Relaxed structures from a DFT study of interstitial O at the Σ5 (210)[001] symmetric tilt grain boundary in fcc Cu; one O atom per 0.14 nm² of boundary, pulled along its normal at 0 K with the lateral lattice held, 30-site bicrystal 3.6 Å across at its narrowest with boundaries 12 Å apart

They can include metastable forms, forms that only their symmetry keeps from distorting, and reference structures, such as a clean host or a free molecule. Many lattices were held, and may come from another functional. Learned potentials proposed many of the starting structures, and made any amorphous part.

A periodic cell (30 Cu and 2 O atoms), relaxed in r2SCAN with the lattice held, which leaves a compressive stress of 5.7 GPa along z:
32
Lattice="3.5824 0 0 -1.7912 4.0053 0 0 0 24.7326" pbc="T T T"
O -0.201 1.333 0.006
Cu -0.82 3.783 0.009
Cu 0.925 2.458 1.225
Cu 2.672 0.81 1.865
Cu -0.898 3.258 2.663
Cu 0.905 1.632 3.489
Cu 2.683 0.031 4.222
Cu -0.891 2.427 5.024
Cu 0.89 0.805 5.809
Cu 0.899 3.202 6.571
Cu 2.68 1.58 7.356
Cu -0.894 3.976 8.159
Cu 0.884 2.375 8.892
Cu 2.686 0.749 9.717
Cu -0.883 3.197 10.515
Cu 0.864 1.548 11.155
Cu 2.608 0.225 12.377
O 1.988 2.676 12.373
Cu 0.863 1.55 13.592
Cu -0.884 3.199 14.232
Cu 2.685 0.751 15.03
Cu 0.882 2.377 15.855
Cu -0.896 3.978 16.588
Cu 2.678 1.582 17.391
Cu 0.897 3.204 18.176
Cu 0.888 0.807 18.938
Cu -0.893 2.429 19.723
Cu 2.681 0.033 20.525
Cu 0.904 1.634 21.258
Cu -0.899 3.26 22.083
Cu 2.67 0.812 22.881
Cu 0.923 2.461 23.521

A periodic cell (30 Cu and 2 O atoms), relaxed in r2SCAN with the lattice held, which leaves a tensile stress of 0.9 GPa along z:
32
Lattice="3.5824 0 0 -1.7912 4.0053 0 0 0 25.4746" pbc="T T T"
O -0.189 1.253 0.006
Cu -0.843 3.678 0.01
Cu 0.914 2.363 1.264
Cu 2.676 0.722 1.931
Cu -0.901 3.176 2.751
Cu 0.906 1.573 3.59
Cu 0.893 3.992 4.352
Cu -0.889 2.401 5.177
Cu 0.892 0.797 5.98
Cu 0.902 3.208 6.772
Cu 2.684 1.604 7.575
Cu 0.9 0.013 8.4
Cu 0.887 2.432 9.162
Cu 2.693 0.827 10.002
Cu -0.884 3.282 10.821
Cu 0.877 1.642 11.486
Cu 2.63 0.324 12.738
O 1.977 2.751 12.747
Cu 0.874 1.636 14
Cu -0.888 3.276 14.668
Cu 2.688 0.823 15.487
Cu 0.881 2.427 16.326
Cu 0.894 0.009 17.088
Cu 2.677 1.6 17.913
Cu 0.896 3.205 18.715
Cu 0.887 0.795 19.508
Cu -0.896 2.399 20.311
Cu 0.888 3.991 21.135
Cu 0.901 1.573 21.898
Cu -0.904 3.178 22.737
Cu 2.673 0.724 23.557
Cu 0.912 2.365 24.224

A periodic cell (30 Cu and 2 O atoms), relaxed in r2SCAN with the lattice held, which leaves a tensile stress of 0.7 GPa along z:
32
Lattice="3.5824 0 0 -1.7912 4.0053 0 0 0 26.2165" pbc="T T T"
Cu -0.006 0.102 0.587
Cu -0.005 2.514 1.321
Cu 1.786 0.883 2.184
Cu 1.786 3.29 2.923
Cu -0.006 1.707 3.749
Cu 1.786 0.102 4.563
Cu 1.785 2.511 5.341
Cu -0.005 0.898 6.155
Cu -0.006 3.302 6.962
Cu 1.786 1.706 7.738
Cu -0.005 0.101 8.567
Cu -0.005 2.494 9.367
Cu 1.787 0.913 10.146
Cu 1.787 3.374 10.916
Cu -0.005 1.691 11.824
O 1.788 2.323 12.59
Cu 1.796 3.916 13.696
Cu 1.795 1.505 14.43
Cu 0.004 3.136 15.293
Cu 0.005 0.729 16.032
Cu 1.796 2.312 16.858
Cu 0.005 3.916 17.672
Cu 0.005 1.507 18.45
Cu 1.795 3.119 19.264
Cu 1.796 0.715 20.071
Cu 0.004 2.311 20.847
Cu 1.795 3.916 21.676
Cu 1.795 1.523 22.476
Cu 0.004 3.104 23.255
Cu 0.004 0.643 24.025
Cu 1.795 2.326 24.934
O 0.004 1.696 25.698

A periodic cell (30 Cu and 2 O atoms), relaxed in r2SCAN with the lattice held, which leaves a tensile stress of 5.9 GPa along z:
32
Lattice="3.5824 0 0 -1.7912 4.0053 0 0 0 26.9585" pbc="T T T"
Cu -0.002 0.051 0.622
Cu -0.002 2.445 1.357
Cu 1.789 0.812 2.267
Cu 1.788 3.227 3.002
Cu -0.003 1.656 3.86
Cu 1.789 0.063 4.696
Cu 1.788 2.483 5.489
Cu -0.002 0.881 6.328
Cu -0.003 3.296 7.157
Cu 1.789 1.708 7.948
Cu -0.001 0.111 8.806
Cu -0.001 2.516 9.622
Cu 1.79 0.945 10.409
Cu 1.79 3.4 11.217
Cu -0.003 1.745 12.138
O 1.79 2.4 12.953
Cu 1.797 3.972 14.101
Cu 1.797 1.579 14.837
Cu 0.006 3.21 15.747
Cu 0.006 0.795 16.481
Cu 1.797 2.364 17.34
Cu 0.006 3.958 18.175
Cu 0.006 1.538 18.969
Cu 1.796 3.141 19.808
Cu 1.797 0.725 20.636
Cu 0.004 2.313 21.427
Cu 1.796 3.909 22.285
Cu 1.796 1.504 23.101
Cu 0.004 3.074 23.889
Cu 0.005 0.62 24.695
Cu 1.797 2.275 25.617
O 0.005 1.622 26.431

A periodic cell (30 Cu and 2 O atoms), relaxed in r2SCAN with the lattice held, which leaves a tensile stress of 9.9 GPa along z:
32
Lattice="3.5824 0 0 -1.7912 4.0053 0 0 0 27.7005" pbc="T T T"
Cu 0 0.025 0.658
Cu 0 2.404 1.396
Cu 1.791 0.771 2.346
Cu 1.791 3.191 3.08
Cu 0 1.628 3.973
Cu 1.792 0.042 4.826
Cu 1.792 2.47 5.637
Cu 0.002 0.875 6.501
Cu 0.001 3.298 7.35
Cu 1.793 1.717 8.156
Cu 0.003 0.125 9.044
Cu 0.002 2.541 9.876
Cu 1.793 0.975 10.672
Cu 1.793 3.423 11.513
Cu 0.001 1.796 12.452
O 1.793 2.458 13.302
Cu -1.781 3.99 14.511
Cu 1.801 1.612 15.247
Cu 0.01 3.245 16.199
Cu 0.011 0.826 16.932
Cu 1.802 2.389 17.826
Cu 0.01 3.974 18.678
Cu 0.01 1.546 19.489
Cu 1.8 3.141 20.353
Cu 1.8 0.718 21.202
Cu 0.008 2.299 22.008
Cu 1.798 3.891 22.895
Cu 1.798 1.475 23.726
Cu 0.007 3.041 24.523
Cu 0.007 0.593 25.364
Cu 1.798 2.221 26.301
O 0.005 1.558 27.151

A periodic cell (30 Cu and 2 O atoms), relaxed in r2SCAN with the lattice held, which leaves a tensile stress of 11.5 GPa along z:
32
Lattice="3.5824 0 0 -1.7912 4.0053 0 0 0 28.0715" pbc="T T T"
Cu 0 0.043 0.687
Cu -0.001 2.413 1.431
Cu 1.79 0.779 2.391
Cu 1.789 3.199 3.128
Cu -0.002 1.637 4.037
Cu 1.79 0.053 4.896
Cu 1.79 2.483 5.717
Cu 0 0.89 6.593
Cu 0 3.315 7.451
Cu 1.792 1.735 8.264
Cu 0.001 0.144 9.166
Cu 0.001 2.563 10.005
Cu 1.792 0.996 10.804
Cu 1.791 3.441 11.663
Cu 0.001 1.828 12.61
O 1.796 2.481 13.469
Cu 1.803 3.976 14.722
Cu 1.804 1.606 15.466
Cu 0.013 3.24 16.427
Cu 0.014 0.82 17.163
Cu 1.805 2.383 18.073
Cu 0.013 3.966 18.932
Cu 0.012 1.536 19.753
Cu 1.803 3.13 20.628
Cu 1.803 0.706 21.486
Cu 0.011 2.286 22.3
Cu 1.8 3.876 23.202
Cu 1.801 1.459 24.041
Cu 0.009 3.025 24.84
Cu 0.01 0.58 25.699
Cu 1.8 2.192 26.646
O 0.006 1.538 27.506

A periodic cell (30 Cu and 2 O atoms), relaxed in r2SCAN with the lattice held, which leaves a tensile stress of 12.1 GPa along z:
32
Lattice="3.5824 0 0 -1.7912 4.0053 0 0 0 28.257" pbc="T T T"
Cu 0.005 0.059 0.705
Cu 0.004 2.425 1.455
Cu 1.795 0.791 2.416
Cu 1.794 3.21 3.154
Cu 0.003 1.646 4.073
Cu 1.794 0.063 4.933
Cu 1.795 2.494 5.758
Cu 0.003 0.901 6.64
Cu 0.003 3.327 7.501
Cu 1.795 1.748 8.318
Cu 0.004 0.159 9.226
Cu 0.004 2.578 10.069
Cu 1.795 1.013 10.867
Cu 1.794 3.456 11.735
Cu 0.004 1.851 12.686
O 1.798 2.498 13.545
Cu 1.803 3.962 14.832
Cu 1.803 1.595 15.581
Cu 0.012 3.228 16.542
Cu 0.013 0.808 17.28
Cu 1.804 2.37 18.197
Cu 0.012 3.953 19.058
Cu 0.011 1.521 19.883
Cu 1.802 3.114 20.764
Cu 1.802 0.688 21.625
Cu 0.01 2.267 22.442
Cu 1.801 3.856 23.349
Cu 1.8 1.437 24.192
Cu 0.009 3.003 24.991
Cu 0.01 0.559 25.858
Cu 1.802 2.163 26.811
O 0.008 1.516 27.667

A periodic cell (30 Cu and 2 O atoms), relaxed in PBEsol with the lattice held, which leaves a compressive stress of 5.7 GPa along z:
32
Lattice="3.5692 0 0 -1.7846 3.9905 0 0 0 24.6412" pbc="T T T"
O -0.239 1.329 -0.001
Cu 0.923 2.444 1.204
Cu 2.661 0.803 1.851
Cu -0.894 3.241 2.64
Cu 0.899 1.62 3.463
Cu 2.672 0.024 4.197
Cu -0.89 2.413 4.995
Cu 0.886 0.799 5.778
Cu 0.894 3.187 6.539
Cu 2.67 1.573 7.323
Cu -0.893 3.961 8.12
Cu 0.881 2.365 8.854
Cu 2.674 0.745 9.677
Cu -0.881 3.183 10.466
Cu 0.856 1.542 11.113
Cu 2.593 0.194 12.318
O 2.019 2.656 12.319
Cu 0.857 1.541 13.525
Cu -0.881 3.182 14.172
Cu 2.674 0.744 14.96
Cu 0.881 2.364 15.784
Cu -0.892 3.96 16.518
Cu 2.67 1.572 17.315
Cu 0.894 3.186 18.099
Cu 0.886 0.798 18.86
Cu -0.889 2.412 19.643
Cu 2.673 0.023 20.441
Cu 0.899 1.619 21.175
Cu -0.893 3.24 21.998
Cu 2.661 0.802 22.787
Cu 0.924 2.443 23.434
Cu -0.813 3.791 24.639

A periodic cell (30 Cu and 2 O atoms), relaxed in PBEsol with the lattice held, which leaves a tensile stress of 1.3 GPa along z:
32
Lattice="3.5692 0 0 -1.7846 3.9905 0 0 0 25.3805" pbc="T T T"
O -0.237 1.251 0.001
Cu 0.908 2.359 1.24
Cu 2.659 0.725 1.913
Cu -0.903 3.168 2.725
Cu 0.893 1.569 3.562
Cu 0.882 3.977 4.326
Cu -0.897 2.392 5.147
Cu 0.88 0.795 5.947
Cu 0.887 3.197 6.74
Cu 2.663 1.601 7.541
Cu 0.884 0.016 8.361
Cu 0.873 2.424 9.125
Cu 2.669 0.824 9.962
Cu -0.893 3.268 10.775
Cu 0.858 1.635 11.448
Cu 2.597 0.288 12.686
O 2.004 2.737 12.69
Cu 0.858 1.63 13.93
Cu -0.892 3.264 14.604
Cu 2.669 0.821 15.416
Cu 0.874 2.42 16.253
Cu 0.885 0.012 17.016
Cu 2.664 1.597 17.837
Cu 0.887 3.193 18.638
Cu 0.88 0.791 19.43
Cu -0.896 2.387 20.231
Cu 0.882 3.972 21.052
Cu 0.894 1.564 21.815
Cu -0.902 3.163 22.653
Cu 2.66 0.72 23.466
Cu 0.909 2.352 24.138
Cu -0.831 3.7 25.373

A periodic cell (30 Cu and 2 O atoms), relaxed in PBEsol with the lattice held, which leaves a tensile stress of 6.7 GPa along z:
32
Lattice="3.5692 0 0 -1.7846 3.9905 0 0 0 26.1197" pbc="T T T"
O -0.207 1.231 0.005
Cu 0.898 2.312 1.289
Cu 2.662 0.683 1.99
Cu -0.907 3.127 2.822
Cu 0.892 1.541 3.671
Cu 0.882 3.957 4.462
Cu -0.898 2.381 5.304
Cu 0.879 0.794 6.12
Cu 0.886 3.205 6.942
Cu 2.663 1.617 7.759
Cu 0.884 0.041 8.6
Cu 0.873 2.457 9.392
Cu 2.672 0.871 10.242
Cu -0.896 3.314 11.072
Cu 0.867 1.687 11.774
Cu 2.619 0.344 13.044
O 1.969 2.753 13.074
Cu 0.863 1.666 14.349
Cu -0.901 3.297 15.051
Cu 2.668 0.855 15.883
Cu 0.87 2.44 16.731
Cu 0.881 0.025 17.522
Cu 2.66 1.603 18.365
Cu 0.883 3.192 19.181
Cu 0.877 0.781 20.002
Cu -0.9 2.369 20.818
Cu 0.879 3.946 21.66
Cu 0.89 1.532 22.452
Cu -0.909 3.118 23.301
Cu 2.66 0.675 24.132
Cu 0.897 2.304 24.834
Cu -0.855 3.641 26.117

A periodic cell (30 Cu and 2 O atoms), relaxed in PBEsol with the lattice held, which leaves a tensile stress of 6.2 GPa along z:
32
Lattice="3.5692 0 0 -1.7846 3.9905 0 0 0 26.8589" pbc="T T T"
O -0.009 1.615 0.522
Cu 1.777 2.251 1.328
Cu -0.007 0.604 2.247
Cu -0.008 3.046 3.048
Cu 1.777 1.478 3.838
Cu 1.777 3.875 4.652
Cu -0.008 2.285 5.504
Cu 1.778 0.703 6.297
Cu 1.777 3.109 7.122
Cu -0.007 1.513 7.956
Cu -0.007 3.923 8.752
Cu 1.778 2.335 9.583
Cu -0.007 0.769 10.435
Cu -0.007 3.176 11.179
Cu 1.777 1.559 12.073
Cu 1.777 3.946 12.82
O 1.768 2.363 13.951
Cu -0.017 1.727 14.757
Cu 1.769 3.375 15.677
Cu 1.769 0.933 16.477
Cu -0.016 2.5 17.267
Cu -0.016 0.103 18.081
Cu 1.768 1.694 18.934
Cu -0.017 3.276 19.726
Cu -0.017 0.87 20.552
Cu 1.767 2.465 21.386
Cu 1.768 0.055 22.182
Cu -0.018 1.643 23.012
Cu 1.767 3.21 23.865
Cu 1.767 0.803 24.608
Cu -0.018 2.419 25.502
Cu 3.553 0.033 26.249

A periodic cell (30 Cu and 2 O atoms), relaxed in PBEsol with the lattice held, which leaves a tensile stress of 10.4 GPa along z:
32
Lattice="3.5692 0 0 -1.7846 3.9905 0 0 0 27.5982" pbc="T T T"
O -0.006 1.561 0.534
Cu 1.78 2.211 1.374
Cu -0.005 0.589 2.314
Cu -0.005 3.024 3.148
Cu 1.779 1.461 3.947
Cu 1.779 3.868 4.778
Cu -0.005 2.283 5.658
Cu 1.78 0.707 6.467
Cu 1.78 3.121 7.313
Cu -0.005 1.532 8.172
Cu -0.005 3.95 8.986
Cu 1.781 2.368 9.835
Cu -0.004 0.808 10.72
Cu -0.005 3.219 11.462
Cu 1.78 1.6 12.397
Cu 1.779 3.971 13.148
O 1.774 2.421 14.332
Cu -0.012 1.772 15.173
Cu 1.772 3.393 16.112
Cu 1.773 0.959 16.947
Cu -0.012 2.521 17.746
Cu -0.011 0.114 18.577
Cu 1.773 1.698 19.457
Cu -0.012 3.275 20.266
Cu -0.012 0.861 21.112
Cu 1.772 2.45 21.97
Cu 1.772 0.032 22.785
Cu -0.013 1.613 23.633
Cu 1.772 3.173 24.519
Cu 1.772 0.762 25.261
Cu -0.012 2.381 26.196
Cu 3.557 0.01 26.948

A periodic cell (30 Cu and 2 O atoms), relaxed in PBEsol with the lattice held, which leaves a tensile stress of 12.1 GPa along z:
32
Lattice="3.5692 0 0 -1.7846 3.9905 0 0 0 27.9678" pbc="T T T"
O -0.004 1.544 0.554
Cu 1.782 2.195 1.405
Cu -0.002 0.585 2.356
Cu -0.003 3.015 3.206
Cu 1.781 1.453 4.01
Cu 1.781 3.862 4.848
Cu -0.003 2.278 5.742
Cu 1.783 0.702 6.559
Cu 1.782 3.118 7.414
Cu -0.002 1.531 8.284
Cu -0.002 3.95 9.108
Cu 1.783 2.371 9.963
Cu -0.001 0.812 10.865
Cu -0.002 3.222 11.609
Cu 1.782 1.602 12.559
Cu 1.781 3.966 13.315
O 1.775 2.444 14.537
Cu -0.011 1.796 15.389
Cu 1.773 3.404 16.341
Cu 1.774 0.974 17.191
Cu -0.011 2.537 17.995
Cu -0.011 0.127 18.834
Cu 1.773 1.711 19.727
Cu -0.012 3.287 20.544
Cu -0.012 0.871 21.4
Cu 1.773 2.459 22.269
Cu 1.773 0.039 23.094
Cu -0.012 1.619 23.949
Cu 1.773 3.177 24.851
Cu 1.773 0.766 25.595
Cu -0.011 2.386 26.544
Cu 3.559 0.021 27.301

A periodic cell (30 Cu and 2 O atoms), relaxed in PBEsol with the lattice held, which leaves a tensile stress of 12.8 GPa along z:
32
Lattice="3.5692 0 0 -1.7846 3.9905 0 0 0 28.1526" pbc="T T T"
O -0.005 1.535 0.57
Cu 1.782 2.182 1.418
Cu -0.003 0.579 2.379
Cu -0.003 3.007 3.237
Cu 1.781 1.444 4.042
Cu 1.781 3.854 4.884
Cu -0.004 2.27 5.783
Cu 1.782 0.695 6.604
Cu 1.782 3.111 7.464
Cu -0.003 1.524 8.339
Cu -0.003 3.944 9.168
Cu 1.782 2.365 10.026
Cu -0.002 0.806 10.935
Cu -0.003 3.217 11.682
Cu 1.781 1.597 12.633
Cu 1.781 3.959 13.395
O 1.778 2.462 14.647
Cu -0.009 1.817 15.497
Cu 1.775 3.419 16.456
Cu 1.776 0.991 17.314
Cu -0.008 2.554 18.119
Cu -0.008 0.144 18.961
Cu 1.776 1.728 19.86
Cu -0.01 3.303 20.681
Cu -0.01 0.887 21.541
Cu 1.775 2.473 22.416
Cu 1.775 0.053 23.245
Cu -0.011 1.632 24.103
Cu 1.774 3.19 25.012
Cu 1.774 0.779 25.758
Cu -0.01 2.399 26.71
Cu -0.009 0.036 27.472

A periodic cell (30 Cu and 2 O atoms), relaxed in RPBE with the lattice held, which leaves a compressive stress of 4.4 GPa along z:
32
Lattice="3.6793 0 0 -1.8397 4.1136 0 0 0 25.4016" pbc="T T T"
O -0.198 1.356 0.004
Cu -0.851 3.883 0.002
Cu 0.942 2.519 1.256
Cu 2.743 0.826 1.916
Cu -0.927 3.339 2.731
Cu 0.927 1.669 3.579
Cu 2.752 0.024 4.333
Cu -0.918 2.487 5.157
Cu 0.911 0.822 5.962
Cu 0.92 3.284 6.746
Cu 2.749 1.619 7.552
Cu -0.921 4.081 8.375
Cu 0.904 2.437 9.129
Cu 2.758 0.767 9.977
Cu -0.912 3.28 10.793
Cu 0.889 1.586 11.452
Cu 2.682 0.219 12.702
O 2.03 2.748 12.706
Cu 0.89 1.583 13.957
Cu -0.911 3.277 14.616
Cu 2.759 0.764 15.432
Cu 0.905 2.434 16.28
Cu -0.92 4.079 17.034
Cu 2.75 1.616 17.857
Cu 0.922 3.281 18.662
Cu 0.912 0.819 19.447
Cu -0.917 2.485 20.252
Cu 2.753 0.022 21.076
Cu 0.928 1.666 21.83
Cu -0.926 3.336 22.678
Cu 2.743 0.824 23.494
Cu 0.943 2.517 24.153

A periodic cell (30 Cu and 2 O atoms), relaxed in RPBE with the lattice held, which leaves a tensile stress of 0.7 GPa along z:
32
Lattice="3.6793 0 0 -1.8397 4.1136 0 0 0 26.1636" pbc="T T T"
O -0.182 1.291 0.008
Cu 0.932 2.437 1.296
Cu 2.747 0.75 1.987
Cu -0.931 3.266 2.822
Cu 0.927 1.617 3.683
Cu 0.912 4.099 4.467
Cu -0.92 2.463 5.314
Cu 0.91 0.813 6.137
Cu 0.919 3.287 6.953
Cu 2.749 1.638 7.775
Cu 0.917 0.001 8.622
Cu 0.903 2.482 9.406
Cu 2.76 0.834 10.267
Cu -0.918 3.35 11.103
Cu 0.898 1.663 11.793
Cu 2.697 0.301 13.09
O 2.012 2.808 13.083
Cu 0.898 1.667 14.378
Cu -0.917 3.353 15.067
Cu 2.76 0.835 15.902
Cu 0.903 2.484 16.765
Cu 0.917 0.002 17.549
Cu 2.749 1.637 18.395
Cu 0.919 3.287 19.218
Cu 0.91 0.811 20.034
Cu -0.92 2.46 20.857
Cu 0.912 4.096 21.703
Cu 0.926 1.614 22.488
Cu -0.931 3.262 23.35
Cu 2.746 0.745 24.185
Cu 0.931 2.43 24.875
Cu -0.869 3.797 26.16

A periodic cell (30 Cu and 2 O atoms), relaxed in RPBE with the lattice held, which leaves a tensile stress of 0.6 GPa along z:
32
Lattice="3.6793 0 0 -1.8397 4.1136 0 0 0 26.9256" pbc="T T T"
O 0 1.725 0.541
Cu 1.84 2.359 1.319
Cu -0.001 0.64 2.256
Cu -0.001 3.166 3.052
Cu 1.839 1.541 3.846
Cu 1.839 3.999 4.667
Cu 0 2.349 5.52
Cu 1.84 0.71 6.316
Cu 1.84 3.178 7.144
Cu 0.002 1.521 7.982
Cu 0.002 3.995 8.778
Cu 1.842 2.346 9.615
Cu 0.003 0.722 10.467
Cu 0.003 3.194 11.217
Cu 1.842 1.515 12.112
Cu 1.843 3.984 12.859
O 1.837 2.367 14.004
Cu -0.003 1.732 14.782
Cu 1.837 3.45 15.719
Cu 1.837 0.924 16.515
Cu -0.002 2.55 17.309
Cu -0.002 0.091 18.13
Cu 1.837 1.741 18.983
Cu -0.003 3.38 19.779
Cu -0.003 0.912 20.607
Cu 1.836 2.569 21.446
Cu 1.836 0.095 22.241
Cu -0.004 1.744 23.079
Cu 1.835 3.369 23.931
Cu 1.835 0.897 24.68
Cu -0.005 2.577 25.574
Cu -0.006 0.107 26.322

A periodic cell (30 Cu and 2 O atoms), relaxed in RPBE with the lattice held, which leaves a tensile stress of 4.5 GPa along z:
32
Lattice="3.6793 0 0 -1.8397 4.1136 0 0 0 27.6877" pbc="T T T"
O -0.001 1.654 0.551
Cu 1.84 2.306 1.377
Cu 0 0.619 2.33
Cu 0 3.137 3.162
Cu 1.839 1.521 3.966
Cu 1.84 3.992 4.802
Cu 0 2.349 5.685
Cu 1.84 0.718 6.497
Cu 1.84 3.196 7.346
Cu 0.001 1.548 8.21
Cu 0.001 4.032 9.022
Cu 1.842 2.392 9.88
Cu 0.002 0.778 10.766
Cu 0.001 3.257 11.512
Cu 1.841 1.579 12.45
Cu 1.841 4.028 13.202
O 1.837 2.438 14.396
Cu -0.005 1.787 15.22
Cu 1.835 3.474 16.174
Cu 1.835 0.956 17.005
Cu -0.004 2.572 17.808
Cu -0.004 0.1 18.645
Cu 1.835 1.743 19.528
Cu -0.006 3.375 20.341
Cu -0.005 0.896 21.189
Cu 1.834 2.545 22.053
Cu 1.834 0.061 22.865
Cu -0.007 1.7 23.723
Cu 1.833 3.315 24.609
Cu 1.833 0.835 25.355
Cu -0.006 2.514 26.293
Cu -0.006 0.064 27.045

A periodic cell (30 Cu and 2 O atoms), relaxed in RPBE with the lattice held, which leaves a tensile stress of 7.4 GPa along z:
32
Lattice="3.6793 0 0 -1.8397 4.1136 0 0 0 28.4497" pbc="T T T"
O -0.003 1.591 0.588
Cu 1.839 2.24 1.434
Cu -0.001 0.586 2.407
Cu -0.001 3.097 3.273
Cu 1.838 1.485 4.083
Cu 1.838 3.965 4.936
Cu -0.002 2.327 5.847
Cu 1.839 0.701 6.675
Cu 1.839 3.186 7.543
Cu -0.001 1.544 8.431
Cu -0.001 4.035 9.262
Cu 1.839 2.404 10.133
Cu 0 0.793 11.056
Cu -0.001 3.276 11.803
Cu 1.838 1.597 12.77
Cu 1.838 4.033 13.532
O 1.829 2.509 14.81
Cu -0.011 1.86 15.658
Cu 1.829 3.514 16.631
Cu 1.83 1.003 17.496
Cu -0.01 2.615 18.306
Cu -0.009 0.136 19.16
Cu 1.83 1.774 20.07
Cu -0.011 3.4 20.899
Cu -0.01 0.914 21.765
Cu 1.829 2.556 22.653
Cu 1.829 0.066 23.486
Cu -0.011 1.699 24.358
Cu 1.829 3.309 25.279
Cu 1.83 0.826 26.026
Cu -0.009 2.506 26.993
Cu -0.008 0.072 27.756

A periodic cell (30 Cu atoms), relaxed in r2SCAN with the lattice held, which leaves a tensile stress of 0.2 GPa along z:
30
Lattice="3.5824 0 0 -1.7912 4.0053 0 0 0 24.7326" pbc="T T T"
Cu -0.904 3.922 0.008
Cu 0.89 2.372 1.144
Cu 2.682 0.781 1.682
Cu -0.901 3.221 2.576
Cu 0.892 1.58 3.419
Cu 0.892 4.004 4.173
Cu -0.898 2.404 4.985
Cu 0.894 0.798 5.803
Cu 0.895 3.207 6.578
Cu 2.687 1.601 7.395
Cu 0.897 0 8.208
Cu 0.897 2.425 8.962
Cu 2.689 0.783 9.805
Cu -0.894 3.222 10.7
Cu 0.899 1.632 11.237
Cu 2.693 0.084 12.374
Cu 0.899 1.638 13.51
Cu -0.894 3.228 14.048
Cu 2.689 0.788 14.942
Cu 0.897 2.429 15.785
Cu 0.896 0.004 16.539
Cu 2.687 1.604 17.351
Cu 0.895 3.209 18.169
Cu 0.893 0.8 18.944
Cu -0.898 2.405 19.762
Cu 0.892 4.005 20.575
Cu 0.891 1.58 21.328
Cu -0.901 3.222 22.171
Cu 2.682 0.782 23.065
Cu 0.89 2.372 23.603

A periodic cell (30 Cu atoms), relaxed in r2SCAN with the lattice held, which leaves a tensile stress of 5.3 GPa along z:
30
Lattice="3.5824 0 0 -1.7912 4.0053 0 0 0 25.4746" pbc="T T T"
Cu -0.901 3.888 0.007
Cu 0.892 2.319 1.168
Cu 2.685 0.724 1.777
Cu -0.898 3.171 2.664
Cu 0.893 1.55 3.517
Cu 0.893 3.977 4.314
Cu -0.899 2.387 5.138
Cu 0.893 0.795 5.971
Cu 0.894 3.209 6.781
Cu 2.685 1.617 7.613
Cu 0.894 0.027 8.437
Cu 0.893 2.454 9.235
Cu 2.685 0.834 10.087
Cu -0.899 3.28 10.973
Cu 0.894 1.685 11.584
Cu 2.688 0.112 12.744
Cu 0.895 1.678 13.906
Cu -0.898 3.274 14.514
Cu 2.685 0.827 15.402
Cu 0.894 2.449 16.254
Cu 0.894 0.022 17.051
Cu 2.685 1.612 17.876
Cu 0.894 3.204 18.708
Cu 0.893 0.79 19.518
Cu -0.898 2.382 20.35
Cu 0.893 3.972 21.174
Cu 0.893 1.545 21.972
Cu -0.898 3.166 22.824
Cu 2.685 0.72 23.71
Cu 0.893 2.316 24.321

A periodic cell (30 Cu atoms), relaxed in r2SCAN with the lattice held, which leaves a tensile stress of 9.6 GPa along z:
30
Lattice="3.5824 0 0 -1.7912 4.0053 0 0 0 26.2165" pbc="T T T"
Cu -0.903 3.877 0.006
Cu 0.891 2.296 1.192
Cu 2.684 0.696 1.868
Cu -0.898 3.144 2.754
Cu 0.893 1.541 3.616
Cu 0.893 3.969 4.451
Cu -0.898 2.385 5.29
Cu 0.894 0.801 6.141
Cu 0.895 3.219 6.98
Cu 2.686 1.635 7.831
Cu 0.896 0.051 8.669
Cu 0.896 2.48 9.504
Cu 2.687 0.876 10.366
Cu -0.895 3.324 11.253
Cu 0.897 1.724 11.927
Cu 2.692 0.136 13.114
Cu 0.898 1.718 14.3
Cu -0.895 3.317 14.976
Cu 2.688 0.868 15.861
Cu 0.896 2.472 16.723
Cu 0.896 0.043 17.558
Cu 2.687 1.626 18.397
Cu 0.895 3.21 19.248
Cu 0.893 0.792 20.087
Cu -0.898 2.376 20.937
Cu 0.893 3.961 21.777
Cu 0.892 1.533 22.611
Cu -0.899 3.137 23.473
Cu 2.684 0.69 24.36
Cu 0.891 2.29 25.035

A periodic cell (30 Cu atoms), relaxed in r2SCAN with the lattice held, which leaves a tensile stress of 13.0 GPa along z:
30
Lattice="3.5824 0 0 -1.7912 4.0053 0 0 0 26.9585" pbc="T T T"
Cu -0.9 3.874 0.001
Cu 0.894 2.281 1.218
Cu 2.686 0.676 1.954
Cu -0.897 3.121 2.844
Cu 0.895 1.529 3.716
Cu 0.895 3.958 4.585
Cu -0.896 2.377 5.441
Cu 0.896 0.798 6.313
Cu 0.896 3.218 7.177
Cu 2.688 1.64 8.048
Cu 0.898 0.059 8.904
Cu 0.898 2.488 9.772
Cu 2.689 0.895 10.644
Cu -0.893 3.341 11.535
Cu 0.9 1.736 12.271
Cu 2.693 0.142 13.487
Cu 0.9 1.736 14.696
Cu -0.892 3.341 15.432
Cu 2.691 0.896 16.322
Cu 0.9 2.488 17.194
Cu 0.899 0.059 18.063
Cu 2.691 1.64 18.919
Cu 0.899 3.219 19.79
Cu 0.898 0.798 20.654
Cu -0.893 2.377 21.526
Cu 0.897 3.958 22.382
Cu 0.897 1.529 23.251
Cu -0.895 3.122 24.124
Cu 2.687 0.675 25.014
Cu 0.895 2.279 25.75

A periodic cell (30 Cu atoms), relaxed in r2SCAN with the lattice held, which leaves a tensile stress of 15.7 GPa along z:
30
Lattice="3.5824 0 0 -1.7912 4.0053 0 0 0 27.7005" pbc="T T T"
Cu -0.894 3.891 0
Cu 0.9 2.292 1.242
Cu 2.691 0.679 2.039
Cu -0.891 3.118 2.936
Cu 0.899 1.531 3.817
Cu 0.899 3.959 4.717
Cu -0.892 2.377 5.59
Cu 0.9 0.798 6.484
Cu 0.899 3.217 7.37
Cu 2.691 1.639 8.263
Cu 0.9 0.057 9.136
Cu 0.899 2.483 10.036
Cu 2.689 0.898 10.917
Cu -0.893 3.336 11.814
Cu 0.899 1.722 12.61
Cu 2.69 0.12 13.855
Cu 0.898 1.722 15.093
Cu -0.893 3.332 15.888
Cu 2.688 0.894 16.785
Cu 0.899 2.481 17.667
Cu 0.9 0.054 18.566
Cu 2.691 1.637 19.44
Cu 0.899 3.216 20.334
Cu 0.9 0.795 21.219
Cu -0.892 2.375 22.113
Cu 0.9 3.957 22.986
Cu 0.899 1.53 23.887
Cu -0.891 3.116 24.768
Cu 2.691 0.677 25.665
Cu 0.899 2.29 26.461
